Orthorhombic LiNbSO from first principles

LiNbSO was modelled from LiNbSO (Pmm2; itself a randomly generated crystal) by rearranging the Li and Nb atoms into a pattern of space group Imm2.

We optimised the atoms and lattice with plane-wave PBE in VASP, keeping the symmetry. For comparison we relaxed it with the machine-learned potential SevenNet-l3i5.

Computing times, on virtual CPUs of a shared server
Method | k-points | One run
PBE (VASP) | 6×6×6 | 2.5 min on 6 CPUs
r2SCAN+rVV10 (VASP) | 6×6×6 | 5.2 min on 12 CPUs
SevenNet-l3i5 | n/a | under 1 s on 1 CPU
One run is the wall time to compute the 16-atom cell from scratch, at fixed geometry with those k-points, plus any analysis of its bands, orbitals and charges, which differs between methods.

An atom moved by 0.9 Å as the cell relaxed, so its bonds may not be those that it was built with. The formation energy's elemental references include the S8 molecule.

Property | PBE | SevenNet-l3i5
Formation energy (eV/atom) | −1.603 | −1.597
Volume per atom (Å³) | 15.80 | 16.09
Bulk modulus (GPa) | n/a | 52

It has no band gap in PBE.

At 0 K, SevenNet-l3i5 finds no imaginary vibration at the zone centre.

data_LiNbSO
_symmetry_space_group_name_H-M 'Imm2'
_symmetry_Int_Tables_number 44
_cell_length_a 7.147
_cell_length_b 7.364
_cell_length_c 9.61
_cell_angle_alpha 90
_cell_angle_beta 90
_cell_angle_gamma 90
loop_
_atom_site_label
_atom_site_fract_x
_atom_site_fract_y
_atom_site_fract_z
Li1 0 0.2879 0.2474
Nb1 0 0.2963 0.6799
O1 0.2851 0.2667 0.2959
S1 0 0.5 0.055
S2 0 0 0.1474
S3 0 0 0.527
S4 0 0.5 0.4801
Li2 0.1913 0 0.9091
Nb2 0.2913 0 0.3598

Nb has 2 O at 1.95 to 2.06 and 2 S at 2.40 to 2.63 Å.